Relaxed point defects in GeP2Hg2Se4Zn3 (P-4m2)

Each is one defect in a periodic cell, named by the atoms that it adds and removes. Nearby atoms may have rearranged, and its site needn't be the most stable one. Unless it was free, the lattice is the bulk crystal's, which may come from another functional.

One interstitial Hg atom (Ge8Hg17P16Se32Zn24, charge +2), loosely relaxed in r2SCAN:
97
Lattice="8.0252 8.0252 0 -8.0252 8.0252 0 0 0 17.6416" pbc="T T T"
P -0.282 2.012 1.234
P -3.723 10.041 1.236
P -3.915 6.018 1.305
P -0.079 6.036 1.308
P 4.1 6.036 1.311
P -0.03 10.045 1.338
P 4.05 10.045 1.337
P -0.086 14.042 1.304
Hg -6.011 10.011 1.735
Hg 2.01 6.215 2.594
Hg 2.012 13.864 2.568
Hg 2.01 10.052 2.795
Hg -1.995 5.996 2.933
Hg -2.004 14.02 2.931
Hg -1.869 10.012 3.047
Hg 5.895 10.015 3.044
Hg 2.002 2.043 4.619
Se 2.005 8.035 4.583
Se 2.005 12.08 4.58
Se -1.99 4.039 4.698
Se -2.021 7.99 4.694
Se 6.029 7.989 4.692
Se -2.024 12.063 4.695
Se 2.005 4.454 4.803
Se -6.02 7.643 4.773
Zn 0.029 8.046 6.034
Zn 3.98 8.047 6.035
Zn 0.03 12.056 6.031
Zn 3.979 12.057 6.032
Zn -0.062 4.134 6.19
Zn 4.073 4.133 6.187
Zn -3.963 7.948 6.171
Zn -0.056 15.97 6.168
Se 0.012 10.052 7.431
Se 3.996 10.053 7.432
Se -0.003 2.023 7.455
Se -4 5.969 7.538
Se 4.034 6.116 7.548
Se -4.013 10.05 7.456
Se -0.02 13.993 7.538
Se -0.025 6.116 7.551
Zn 2.003 2.026 8.88
Zn -6.023 6.024 8.913
Zn 2.005 6.059 8.917
Zn -1.976 10.052 8.866
Zn 2.003 10.05 8.859
Zn 5.986 10.051 8.866
Zn -2.016 6.045 8.962
Zn 6.023 6.046 8.962
Se -2.001 4.011 10.299
Se 2.004 4.028 10.266
Se -6.02 8.053 10.271
Se -2.016 8.075 10.304
Se 2.004 8.072 10.29
Se 6.024 8.074 10.306
Se -2.019 12.037 10.297
Se 2.002 12.036 10.282
Zn 0.015 0.072 11.685
Zn -4.024 4.047 11.677
Zn 0.014 4.046 11.682
Zn 3.992 4.044 11.682
Zn -4.031 8.097 11.686
Zn 0.001 8.089 11.688
Zn 4.005 8.088 11.688
Zn 0.002 12.073 11.677
Se -4.047 6.065 13.044
Se 0.035 14.091 13.043
Se 0.02 2.054 13.09
Se 0.034 6.059 13.052
Se 3.98 6.057 13.051
Se -4.025 10.079 13.091
Se 0.007 10.079 13.083
Se 4.009 10.078 13.085
Hg -2.009 5.826 14.694
Hg -1.998 13.854 14.695
Hg 2.011 5.855 14.823
Hg -6.013 9.838 14.826
Hg -2.005 9.848 14.792
Hg 2.01 9.842 14.801
Hg 6.029 9.85 14.79
Hg 2.009 13.821 14.803
P -2.043 3.914 16.242
P -1.955 7.867 16.243
P 5.972 7.87 16.243
P -1.965 11.938 16.239
P 2.009 3.89 16.329
P -6.016 7.878 16.319
P 2.008 7.911 16.339
P 2.006 11.899 16.34
Ge -3.995 3.995 17.632
Ge -0.073 4.045 17.572
Ge -3.931 7.962 17.563
Ge -0.012 8.022 17.637
Ge 4.029 8.02 17.638
Ge 7.948 7.96 17.561
Ge -0.017 12.02 17.632
Ge -3.934 12.072 17.573

One interstitial Zn atom (Ge8Hg16P16Se32Zn25, charge +2), relaxed in r2SCAN:
97
Lattice="8.0252 8.0252 0 -8.0252 8.0252 0 0 0 17.6416" pbc="T T T"
P -0.084 1.985 1.298
P -3.936 5.992 1.293
P -0.085 6.004 1.294
P 4.087 6.005 1.294
P -3.951 10.011 1.298
P 0.015 10.014 1.298
P 3.974 10.013 1.298
P -0.086 14.022 1.293
Hg 2.001 6.274 2.558
Hg -6.031 10.015 2.608
Hg 2.001 13.761 2.554
Hg -1.958 10.036 2.809
Hg 1.992 10.021 2.849
Hg 5.944 10.038 2.809
Hg -2.009 6.021 2.908
Hg 6.016 6.026 2.908
Se -2.033 3.983 4.605
Se 1.998 4.049 4.581
Se -6.029 7.945 4.582
Se -2.002 8.038 4.603
Se 1.995 7.967 4.581
Se 5.993 8.04 4.603
Se -2.002 12.008 4.6
Se 1.992 12.061 4.581
Zn -6.025 10.009 5.819
Zn -0.071 4.101 6.001
Zn 4.063 4.105 5.998
Zn -3.963 7.891 5.998
Zn -0.002 7.991 5.99
Zn 3.993 7.994 5.989
Zn -0.005 12.023 5.99
Zn 3.989 12.022 5.989
Zn -0.074 15.921 6
Se 0.007 1.985 7.409
Se -4.028 5.965 7.443
Se -0.014 6.026 7.445
Se 3.997 6.03 7.446
Se -4.041 10.012 7.404
Se 0.01 10.007 7.387
Se 3.98 10.009 7.387
Se -0.015 13.993 7.443
Zn -2.021 5.998 8.846
Zn 1.995 10.009 8.837
Zn -2.021 14.018 8.847
Zn 1.992 6.012 8.854
Zn -6.025 10.009 8.947
Zn -1.892 10.01 8.889
Zn 5.886 10.012 8.887
Zn 1.99 14.01 8.852
Se -2.009 3.991 10.243
Se -2.024 8.005 10.243
Se 1.996 8.012 10.246
Se 6.015 8.003 10.239
Se -2.024 12.012 10.246
Se 1.997 12.008 10.244
Se 1.996 4.012 10.258
Se -6.032 7.981 10.261
Zn -0.011 3.97 11.671
Zn -4.025 7.99 11.675
Zn -0.007 7.985 11.658
Zn 4.001 7.989 11.658
Zn -4.026 11.999 11.674
Zn -0.005 11.996 11.659
Zn 4 11.998 11.659
Zn -0.015 16.014 11.673
Se 0.01 1.97 13.049
Se -4.015 5.982 13.045
Se -0.022 5.983 13.044
Se 4.012 5.986 13.044
Se 0 9.993 13.043
Se 3.994 9.996 13.044
Se -0.02 14.005 13.044
Se -4.042 9.998 13.05
Hg -2.012 2.141 14.756
Hg 1.999 2.123 14.825
Hg -6.03 6.129 14.774
Hg 1.994 6.142 14.766
Hg -2.015 6.151 14.802
Hg 6.01 6.151 14.801
Hg 1.999 10.145 14.806
Hg -2.016 10.167 14.757
P -2.009 4.085 16.28
P 1.995 4.103 16.306
P -6.028 8.088 16.304
P -2.02 8.126 16.281
P 1.995 8.089 16.296
P 6.013 8.126 16.281
P -2.021 12.11 16.28
P 1.995 12.121 16.299
Ge -0.016 4.01 17.612
Ge 4.009 4.012 17.611
Ge -4.013 8.02 17.611
Ge -0.023 8.031 17.608
Ge 4.015 8.031 17.606
Ge 8.008 8.022 17.608
Ge -0.023 12.029 17.607
Ge 4.017 12.027 17.605

One interstitial Ge atom (Ge9Hg16P16Se32Zn24, charge +2), relaxed in r2SCAN:
97
Lattice="8.0252 8.0252 0 -8.0252 8.0252 0 0 0 17.6416" pbc="T T T"
P 3.814 10.011 1.247
P 0.002 1.967 1.323
P -4.017 5.997 1.299
P 0.003 6 1.302
P 4.021 6.001 1.3
P -3.84 10.013 1.254
P -0.004 9.995 1.294
P 0.004 13.992 1.296
Hg 5.836 10.121 2.54
Hg -5.846 10.119 2.584
Hg -2.005 6.079 2.77
Hg 2.01 6.077 2.77
Hg -1.994 13.986 2.775
Hg 2.002 13.998 2.777
Hg -1.912 10.023 2.915
Hg 1.891 10.026 2.925
Ge -0.028 1.891 4.539
Se -2.011 4.005 4.576
Se 2.017 4.013 4.58
Se -6.036 7.986 4.602
Se -2.016 7.975 4.61
Se 2.022 7.975 4.611
Se 6.05 7.982 4.603
Se -2.005 12.047 4.606
Se 2.009 12.052 4.605
Zn -4.011 7.992 6.025
Zn 0.003 7.994 5.994
Zn 4.018 7.994 6.024
Zn -4.002 11.996 6.01
Zn 0.004 11.959 5.998
Zn 4.006 11.991 6.008
Zn 0.007 4.177 6.063
Zn 0.014 15.723 6.126
Se 0.008 1.946 7.368
Se -4.011 5.974 7.411
Se 4.011 5.978 7.413
Se -3.995 9.997 7.406
Se 0.001 9.975 7.413
Se 4.001 9.996 7.406
Se -0.002 6.053 7.492
Se 0 13.863 7.545
Zn -5.975 9.992 8.825
Zn -1.997 9.991 8.838
Zn 1.999 9.99 8.837
Zn 5.988 9.99 8.817
Zn -2.042 5.991 8.867
Zn 2.039 5.992 8.865
Zn -2.062 13.981 8.888
Zn 2.062 13.978 8.886
Se -2.004 3.961 10.225
Se 2.001 3.964 10.228
Se -6.022 7.992 10.227
Se 6.021 7.993 10.229
Se -2.015 7.995 10.252
Se 2.013 7.995 10.252
Se -2.02 11.974 10.267
Se 2.017 11.972 10.267
Zn -0.004 3.939 11.64
Zn -0.002 15.993 11.645
Zn -4.021 7.964 11.654
Zn -0.001 7.964 11.65
Zn 4.019 7.966 11.654
Zn -4.027 11.957 11.664
Zn -0.001 11.972 11.662
Zn 4.025 11.955 11.661
Se 0.002 1.949 13.041
Se -4.028 5.956 13.038
Se -0.007 5.951 13.024
Se 4.024 5.957 13.038
Se 0.001 9.97 13.049
Se -0.006 13.997 13.034
Se -4.023 9.963 13.057
Se 4.023 9.964 13.059
Hg -2.012 6.176 14.746
Hg 2.001 6.18 14.736
Hg -1.994 2.177 14.776
Hg 2.001 2.183 14.781
Hg -6.034 6.199 14.774
Hg 6.028 6.191 14.782
Hg -2.005 10.176 14.777
Hg 2.009 10.177 14.781
P -2.01 4.117 16.299
P 2.004 4.123 16.303
P -6.023 8.142 16.306
P -2.001 8.108 16.278
P 1.994 8.105 16.275
P 6.023 8.14 16.306
P -1.994 12.143 16.271
P 1.988 12.15 16.266
Ge -0.004 4.031 17.613
Ge -4 8.006 17.6
Ge -0.003 8.015 17.614
Ge 3.995 8.004 17.593
Ge -0.001 12.019 17.608
Ge -3.989 12.055 17.593
Ge 3.981 12.054 17.587
Ge -0.001 16.007 17.62

Se in place of one P atom (Ge8Hg16P15Se33Zn24, charge +1), relaxed in r2SCAN:
96
Lattice="8.0252 8.0252 0 -8.0252 8.0252 0 0 0 17.6416" pbc="T T T"
Se 0.009 1.894 1.327
P -0.001 6.005 1.322
P -4.014 6.062 1.325
P 4.019 6.059 1.324
P 0.004 9.973 1.322
P -4.021 10.07 1.29
P 4.027 10.073 1.29
P -0.001 13.934 1.315
Hg -2.01 6.052 2.826
Hg 2.009 6.063 2.819
Hg -2.007 10.032 2.814
Hg 2.013 10.04 2.814
Hg -2.004 14.005 2.827
Hg 2.004 14.012 2.821
Hg -5.74 10.026 3.05
Hg 5.758 10.018 3.039
Se -1.992 4.059 4.619
Se 1.99 4.071 4.618
Se -6.031 7.965 4.624
Se -2.013 8.035 4.592
Se 2.011 8.039 4.592
Se 6.03 7.963 4.626
Se -2.013 12.02 4.595
Se 2.01 12.026 4.593
Zn 0 0.006 6.033
Zn -0.001 4.014 6.032
Zn 4.011 4.011 6.001
Zn -4.006 7.998 6.007
Zn -0.001 8.035 5.984
Zn 4.004 8 6.006
Zn -0.001 12.03 5.987
Zn 4.011 12.033 6
Se -0.003 2.007 7.425
Se -4.015 6.004 7.423
Se -0.002 6.033 7.412
Se 4.009 6.006 7.423
Se -4.018 10.02 7.4
Se -0.004 10.03 7.409
Se 4.01 10.019 7.402
Se -0.003 14.031 7.412
Zn -2.007 6.016 8.826
Zn 1.999 6.018 8.827
Zn -6.012 10.023 8.826
Zn -2.013 10.024 8.814
Zn 2.003 10.025 8.816
Zn 6.005 10.023 8.825
Zn -2.006 14.029 8.827
Zn 1.999 14.03 8.827
Se -2.008 4.007 10.235
Se 2.003 4.006 10.235
Se -6.025 8.014 10.236
Se -2.013 8.023 10.238
Se 2.006 8.023 10.24
Se 6.019 8.014 10.235
Se -2.011 12.023 10.239
Se 2.005 12.024 10.24
Zn -0.003 4.011 11.641
Zn -4.02 7.998 11.644
Zn -0.005 8.033 11.639
Zn 4.015 7.997 11.644
Zn -4.018 12.003 11.643
Zn -0.004 12.032 11.644
Zn 4.013 12.002 11.644
Zn -0.004 16.043 11.646
Se 0.002 2.008 13.04
Se -4.016 5.984 13.038
Se -0.001 6.026 13.038
Se 4.02 5.984 13.039
Se -4.029 9.998 13.047
Se 0 10.034 13.049
Se 4.03 9.997 13.047
Se 0.001 14.04 13.044
Hg -1.986 2.065 14.8
Hg 1.991 2.063 14.801
Hg -6.016 6.046 14.79
Hg 6.022 6.047 14.793
Hg -2.011 6.109 14.771
Hg 2.015 6.109 14.768
Hg -2.017 10.081 14.776
Hg 2.022 10.08 14.777
P -2.001 4.069 16.284
P 2.003 4.069 16.283
P -6.019 8.047 16.282
P -2.011 8.071 16.305
P 2.014 8.07 16.305
P 6.018 8.05 16.282
P -2.014 12.057 16.301
P 2.014 12.057 16.3
Ge -4.004 4.065 17.627
Ge 0.001 4.112 17.567
Ge 4.004 4.062 17.627
Ge -4.023 8.039 17.623
Ge 0.001 8.014 17.626
Ge 4.023 8.04 17.627
Ge 0 11.973 17.624
Ge -0.001 15.896 17.58

P in place of one Hg atom (Ge8Hg15P17Se32Zn24, charge +1), loosely relaxed in r2SCAN:
96
Lattice="8.0252 8.0252 0 -8.0252 8.0252 0 0 0 17.6416" pbc="T T T"
Ge 0.062 4.083 0.004
Ge -0.007 8.032 0.018
Ge 4.03 8.037 0.021
Ge -0.011 12.019 0.016
Ge 4.036 12.005 0.022
P -3.969 5.97 1.332
P -0.007 6.038 1.347
P 4.04 6.042 1.34
P -0.027 14.011 1.337
P 0.243 1.976 1.382
P -4.275 9.992 1.352
P -0.074 10.026 1.37
P 4.077 10.019 1.381
P 2.016 2.015 2.737
Hg -1.856 2.004 2.8
Hg 2.019 6.027 2.809
Hg -2.19 10.029 2.769
Hg 1.995 10.033 2.805
Hg 2.017 14.008 2.764
Hg -1.992 6.012 2.899
Hg -2.007 14.038 2.899
Se -6.037 8.053 4.496
Se -2.007 3.988 4.602
Se 1.988 4.041 4.594
Se 2.001 8.026 4.579
Se 6.012 8.044 4.597
Se -2.015 8.052 4.586
Se -2.022 12.004 4.591
Se 2 12.05 4.575
Zn -0.012 0.013 5.985
Zn -0.016 4.034 6.012
Zn 4.007 4.025 5.996
Zn -4.022 8.043 5.967
Zn 0.006 8.042 5.978
Zn 3.99 8.037 5.984
Zn 0.003 12.025 5.972
Zn 3.991 12.03 5.98
Se 0.009 2.011 7.407
Se -4.03 6.03 7.376
Se -0.006 6.042 7.41
Se 4.011 6.03 7.403
Se -4.031 10.034 7.396
Se -0.002 10.035 7.407
Se 4.008 10.035 7.407
Se 0.009 14.046 7.381
Zn -2.023 6.028 8.807
Zn 2.005 6.03 8.82
Zn -6.019 10.028 8.835
Zn -2.018 10.03 8.803
Zn 2.004 10.031 8.821
Zn 6.018 10.03 8.813
Zn -1.998 14.048 8.807
Zn 2.004 14.035 8.814
Se -2.004 4.016 10.225
Se 2.009 4.019 10.235
Se -6.016 8.013 10.238
Se -2.019 8.03 10.23
Se 2.006 8.03 10.246
Se 6.025 8.025 10.232
Se -2.015 12.037 10.222
Se 2.007 12.035 10.242
Zn 0.002 4.004 11.642
Zn -8.021 8.02 11.648
Zn -0.015 8.035 11.64
Zn 4.021 8.029 11.644
Zn -4.012 12.035 11.649
Zn -0.014 12.019 11.636
Zn 4.021 12.023 11.643
Zn -4.014 8.017 11.655
Se -0.009 6.021 13.04
Se -0.013 14.026 13.042
Se 0.032 2.001 13.05
Se -3.987 6.001 13.057
Se 4.035 6.023 13.054
Se -4.023 10.028 13.054
Se -0.022 10.028 13.058
Se 4.035 10.027 13.061
Hg -1.965 2.023 14.796
Hg -1.984 6.013 14.825
Hg 2.007 6.122 14.761
Hg 6.034 6.051 14.823
Hg -6.003 10.044 14.848
Hg -2.034 10.047 14.823
Hg 2.003 10.046 14.774
Hg 2.007 13.97 14.761
P -1.966 3.997 16.349
P 2.012 4.078 16.277
P -6.015 7.973 16.272
P -2.014 8.03 16.327
P 2.011 8.062 16.34
P 6.048 8.052 16.339
P -2.026 12.045 16.336
P 2.012 12.017 16.341
Ge 3.974 4.094 17.636
Ge -4.042 7.919 17.623
Ge 0.052 15.966 17.631

P in place of one Hg atom (Ge8Hg15P17Se32Zn24, charge +2, atomic moments summing to 0.6 μB), loosely relaxed in r2SCAN:
96
Lattice="8.0252 8.0252 0 -8.0252 8.0252 0 0 0 17.6416" pbc="T T T"
Ge -4.045 7.89 0.026
Ge -0.011 8.038 0.001
Ge 4.029 8.033 0.006
Ge -0.026 11.975 0.003
Ge 4.045 11.966 0.006
Ge 0.063 15.929 0.026
Ge 0.091 4.097 0.077
Ge 3.928 4.098 0.076
P -3.931 5.935 1.309
P -0.042 6.094 1.344
P 4.059 6.086 1.345
P -0.075 13.979 1.312
P -0.044 10.027 1.36
P 4.047 10.017 1.361
P 0.233 2.079 1.521
P -4.267 10.09 1.501
Hg 2.01 13.856 2.605
Hg 2.007 6.223 2.712
Hg -1.938 2.022 2.789
Hg -2.101 10.043 2.773
Hg 2 10.056 2.829
P 2.007 2.156 2.878
Hg -2.003 6.004 2.913
Hg -2.006 14.032 2.914
Se -6.027 8.303 4.213
Se 1.991 3.957 4.421
Se -2.021 3.997 4.609
Se 2.006 8.045 4.61
Se -1.993 8.069 4.574
Se 6.005 8.067 4.581
Se -1.997 12.018 4.602
Se 2.005 12.116 4.585
Zn -0.052 0.104 5.963
Zn -4.029 4.049 5.998
Zn -0.054 4.011 6.004
Zn -3.963 8.13 5.951
Zn -0.001 8.071 5.999
Zn 4.01 8.071 6.001
Zn -3.966 12.035 5.995
Zn 0.011 12.073 5.995
Se -4.053 6.104 7.338
Se 0.033 14.126 7.341
Se 0.029 2.039 7.42
Se 0.017 6.035 7.369
Se 3.987 6.031 7.365
Se -4.046 10.063 7.412
Se 0.004 10.071 7.41
Se 4 10.072 7.41
Zn -2.018 2.034 8.822
Zn 2.003 6.048 8.824
Zn -6.021 6.062 8.817
Zn -2.022 6.055 8.772
Zn 6.026 6.056 8.771
Zn -2.003 10.061 8.82
Zn 2.002 10.061 8.844
Zn 2.007 2.026 8.884
Se -2.009 4.056 10.208
Se 2.005 4.055 10.243
Se -2.011 8.046 10.215
Se 2.004 8.047 10.242
Se 6.018 8.044 10.217
Se -2.01 12.082 10.206
Se 2.004 12.084 10.236
Se -6.02 8.033 10.263
Zn -4.005 4.064 11.642
Zn -0.009 4.064 11.645
Zn 4.019 4.068 11.647
Zn -0.012 8.067 11.645
Zn 4.018 8.066 11.648
Zn -0.014 12.084 11.638
Zn -0.014 0.031 11.662
Zn -4.001 8.054 11.664
Se 0.054 2.045 13.045
Se -4.052 10.072 13.042
Se -0.012 10.073 13.044
Se 4.032 10.075 13.046
Se -3.948 6.045 13.085
Se -0.024 6.059 13.06
Se 4.048 6.061 13.068
Se -0.053 14.068 13.077
Hg -2.046 9.829 14.742
Hg 6.074 9.822 14.737
Hg 2.011 13.838 14.717
Hg 2.009 5.969 14.762
Hg 2.011 9.923 14.77
Hg -1.96 5.786 14.891
Hg -6.004 9.909 14.885
Hg -2.025 13.824 14.89
P 2.01 3.991 16.316
P -6.009 7.867 16.302
P -2.027 7.924 16.33
P 6.061 7.934 16.348
P 2.01 7.972 16.323
P 2.009 11.942 16.329
P -1.929 3.809 16.387
P -2.075 11.846 16.384

P in place of one Zn atom (Ge8Hg16P17Se32Zn23, charge +3), loosely relaxed in r2SCAN:
96
Lattice="8.0252 8.0252 0 -8.0252 8.0252 0 0 0 17.6416" pbc="T T T"
P 0.008 2.002 1.28
P -3.958 6.022 1.323
P 0.003 6.025 1.312
P 3.957 6.022 1.32
P -3.951 10.008 1.324
P 0.004 10.034 1.31
P 3.969 10.009 1.322
P 0.01 14.061 1.281
Hg -2.011 2.2 2.687
Hg 2.029 2.206 2.681
Hg -2.015 13.843 2.671
Hg 2.024 13.842 2.692
Hg -1.963 6.049 2.842
Hg 1.964 6.053 2.847
Hg 1.974 10 2.835
Hg -1.952 10.001 2.85
Se -2.016 3.987 4.593
Se 2.027 3.986 4.592
Se -2.068 8.023 4.628
Se 2.066 8.026 4.627
Se -2.021 12.066 4.592
Se 2.028 12.058 4.594
Se -6.224 8.026 4.746
Se 6.224 8.023 4.749
Zn 0.007 4.029 5.907
Zn 0.003 12.025 5.903
Zn -4.005 4.014 5.998
Zn 4.015 4.015 5.998
P -8.022 8.025 6.021
Zn 0.001 8.023 5.995
Zn -4.015 8.033 6.106
Zn 4.016 8.024 6.105
Se -0.002 1.864 7.382
Se -3.997 6.003 7.421
Se 0 5.977 7.386
Se 3.993 6 7.424
Se 3.995 10.05 7.423
Se -3.994 10.053 7.424
Se -0.003 10.07 7.383
Se -0.001 14.175 7.385
Zn -1.981 6.016 8.839
Zn 1.976 6.014 8.842
Zn -1.975 10.027 8.842
Zn 1.975 10.026 8.837
Zn -5.919 6.059 8.893
Zn 5.923 6.055 8.888
Zn -5.913 9.984 8.897
Zn 5.916 9.984 8.894
Se -1.984 3.992 10.213
Se 1.975 3.99 10.217
Se -1.994 8.02 10.229
Se 1.992 8.021 10.229
Se -1.982 12.051 10.216
Se 1.976 12.05 10.213
Se -6.019 8.023 10.29
Se 6.015 8.019 10.287
Zn -4.016 12.03 11.628
Zn 4.01 12.026 11.626
Zn -0.006 3.989 11.679
Zn -3.976 8.019 11.68
Zn 0 8.013 11.666
Zn 3.976 8.017 11.677
Zn -0.003 12.037 11.679
Zn -0.005 16.039 11.714
Se -4.007 5.998 13.028
Se 0.002 6.002 13.043
Se 4.005 5.999 13.03
Se -4.006 10.038 13.032
Se 0.002 10.024 13.045
Se 4.013 10.036 13.031
Se 0.001 1.998 13.068
Se 0.001 14.028 13.068
Hg -2.015 2.042 14.805
Hg 2.024 2.042 14.799
Hg -5.999 6.035 14.796
Hg 6.003 6.035 14.793
Hg -2.007 6.057 14.783
Hg 2.012 6.054 14.791
Hg -2.006 10.053 14.792
Hg 2.018 10.054 14.786
P -2.011 4.041 16.295
P 2.013 4.037 16.298
P -6.005 8.043 16.286
P -2.007 8.043 16.296
P 2.007 8.046 16.297
P 6.009 8.04 16.288
P 2.014 12.05 16.298
P -2.012 12.052 16.298
Ge 0.004 0.008 17.582
Ge -4.01 4.012 17.625
Ge 0 4.029 17.606
Ge -4.01 8.022 17.622
Ge -0.001 8.029 17.623
Ge 4.01 8.023 17.619
Ge -4.012 12.036 17.627
Ge 0.001 12.034 17.606

Hg in place of one P atom (Ge8Hg17P15Se32Zn24, charge +1), relaxed in r2SCAN:
96
Lattice="8.0252 8.0252 0 -8.0252 8.0252 0 0 0 17.6416" pbc="T T T"
Ge 0 15.726 0.038
Ge 0.002 4.299 0.074
Hg 0.004 1.98 1.117
P -4.015 6.088 1.312
P 4.015 6.087 1.313
P 0.001 10.013 1.344
P -4.09 10.101 1.25
P 4.096 10.104 1.252
P 0.005 13.804 1.331
P 0.003 6.226 1.363
Hg -2.026 6.103 2.82
Hg 2.03 6.106 2.828
Hg -2.06 10.026 2.787
Hg 2.062 10.028 2.785
Hg -2.018 13.941 2.799
Hg 2.022 13.951 2.808
Hg -5.67 10.04 3.11
Hg 5.667 10.036 3.121
Se -1.98 4.113 4.621
Se 1.983 4.109 4.621
Se 6.052 7.949 4.605
Se -6.051 7.963 4.603
Se -2.026 8.075 4.611
Se 2.026 8.078 4.613
Se -2.019 12.017 4.607
Se 2.022 12.017 4.606
Zn -0.001 0.037 6.046
Zn -4.01 4.053 6.012
Zn 4.013 4.051 6.013
Zn -4.026 8.043 6.01
Zn 4.028 8.041 6.011
Zn -0.001 8.077 5.989
Zn 0.001 12.056 5.988
Zn 0.002 4.055 6.053
Se -0.002 2.04 7.421
Se -4.022 6.048 7.425
Se 4.018 6.046 7.426
Se -0.001 6.077 7.421
Se -4.032 10.059 7.404
Se -0.002 10.064 7.416
Se 4.026 10.059 7.403
Se -0.003 14.057 7.412
Zn -2.011 2.035 8.832
Zn 2.004 2.034 8.833
Zn -6.029 6.04 8.837
Zn 6.024 6.037 8.839
Zn -2.01 6.058 8.831
Zn 2.007 6.058 8.832
Zn -2.018 10.058 8.813
Zn 2.013 10.059 8.813
Se -2 4.044 10.228
Se 1.994 4.044 10.229
Se -6.033 8.052 10.235
Se -2.022 8.066 10.237
Se 2.016 8.066 10.238
Se 6.029 8.054 10.232
Se -2.016 12.052 10.241
Se 2.01 12.054 10.239
Zn -4.001 4.029 11.639
Zn 3.993 4.026 11.64
Zn -0.004 4.057 11.649
Zn -4.033 8.081 11.643
Zn -0.004 8.1 11.624
Zn 4.029 8.081 11.641
Zn -0.003 12.085 11.641
Zn -0.003 0.06 11.662
Se -4.027 6.046 13.006
Se 4.034 6.047 13.005
Se -0.004 6.088 13.013
Se 0.001 10.085 13.049
Se -0.001 14.086 13.04
Se 0 2.061 13.057
Se -4.092 10.061 13.07
Se 4.088 10.062 13.066
Hg -2.022 5.921 14.721
Hg 2.026 5.929 14.71
Hg -2.046 9.861 14.731
Hg 2.049 9.862 14.736
Hg -2.01 13.83 14.762
Hg 2.016 13.831 14.756
Hg -6.085 9.924 14.892
Hg 6.082 9.918 14.883
P -1.951 4.012 16.311
P 1.951 4.022 16.306
P -6.055 7.86 16.28
P -2.022 7.947 16.304
P 2.02 7.946 16.305
P 6.052 7.862 16.283
P -2.032 11.896 16.303
P 2.03 11.898 16.302
Ge -3.975 4.091 17.606
Ge 3.973 4.09 17.607
Ge -4.057 8.015 17.591
Ge 4.054 8.017 17.593
Ge -0.002 8.093 17.617
Ge -0.001 11.919 17.606

Hg in place of one Ge atom (Ge7Hg17P16Se32Zn24, charge -1, atomic moments summing to 0.6 μB), relaxed in r2SCAN:
96
Lattice="8.0252 8.0252 0 -8.0252 8.0252 0 0 0 17.6416" pbc="T T T"
Ge -4.013 4.012 0.01
Ge 4.012 4.013 0.01
Ge 0.001 4.084 0.053
Ge 0 11.968 0.053
P -4.023 6.023 1.318
P 4.026 6.023 1.319
P 0.002 6.071 1.343
P -4.028 10.03 1.32
P -0.001 9.981 1.343
P 4.018 10.028 1.32
P 0.003 2.185 1.354
P 0.003 13.869 1.352
Hg -1.973 2.089 2.818
Hg 1.966 2.088 2.835
Hg -2.034 6.02 2.824
Hg 2.037 6.02 2.825
Hg -2.039 10.038 2.823
Hg 2.029 10.034 2.829
Hg -1.965 13.974 2.825
Hg 1.97 13.965 2.827
Se -6.012 8.025 4.547
Se 6.012 8.031 4.545
Se -2.022 4.05 4.64
Se 2.028 4.054 4.646
Se -2.012 8.028 4.602
Se 2.013 8.026 4.605
Se -2.022 12.005 4.64
Se 2.027 12.002 4.645
Zn -0.002 0.002 5.924
Zn -4.008 4.012 6.035
Zn 0 4.025 5.991
Zn -4.034 8.026 5.97
Zn -0.002 8.026 5.979
Zn 4.037 8.026 5.97
Zn -4.007 12.04 6.036
Zn 0 12.028 5.991
Se -0.001 1.994 7.383
Se -4.023 6.036 7.428
Se -0.002 6.03 7.415
Se 4.023 6.037 7.43
Se -4.023 10.017 7.428
Se -0.001 10.023 7.414
Se 4.023 10.016 7.43
Se -0.001 14.06 7.383
Zn -1.986 1.988 8.817
Zn 1.985 1.989 8.815
Zn -2.005 6.023 8.819
Zn 2.002 6.023 8.818
Zn 6.039 6.039 8.817
Zn -2.005 10.029 8.818
Zn 2.002 10.029 8.818
Zn 1.985 14.063 8.815
Se -1.992 4.003 10.219
Se 1.988 4.003 10.219
Se -2.002 8.026 10.235
Se 1.999 8.026 10.235
Se -1.992 12.049 10.219
Se 1.988 12.049 10.219
Se -6.038 8.026 10.257
Se 6.036 8.026 10.258
Zn -4.016 4.015 11.599
Zn 4.01 4.014 11.599
Zn -4.011 8.026 11.64
Zn 4.007 8.026 11.641
Zn -0.001 0.002 11.708
Zn -0.002 3.989 11.665
Zn -0.002 8.026 11.653
Zn -0.002 12.063 11.664
Se -3.983 6.003 13.003
Se 0 6.013 13.041
Se 3.984 6.003 13.003
Se -3.983 10.05 13.002
Se -0.001 10.04 13.041
Se 3.983 10.05 13.003
Se -0.001 2.012 13.103
Se 0 14.041 13.102
Hg -5.943 6.02 14.818
Hg -2.01 6.006 14.805
Hg 2.014 6.011 14.805
Hg 5.947 6.021 14.816
Hg -5.943 10.033 14.815
Hg -2.011 10.04 14.806
Hg 2.013 10.041 14.804
Hg 5.944 10.027 14.817
P -2.005 4.02 16.324
P 2.005 4.024 16.323
P -5.832 8.027 16.26
P -1.954 8.024 16.3
P 1.954 8.026 16.301
P 5.834 8.025 16.265
P -2.005 12.029 16.324
P 2.004 12.028 16.323
Hg 0.002 0.004 17.596
Ge -3.951 8.026 17.601
Ge 0 8.026 17.637
Ge 3.951 8.026 17.603
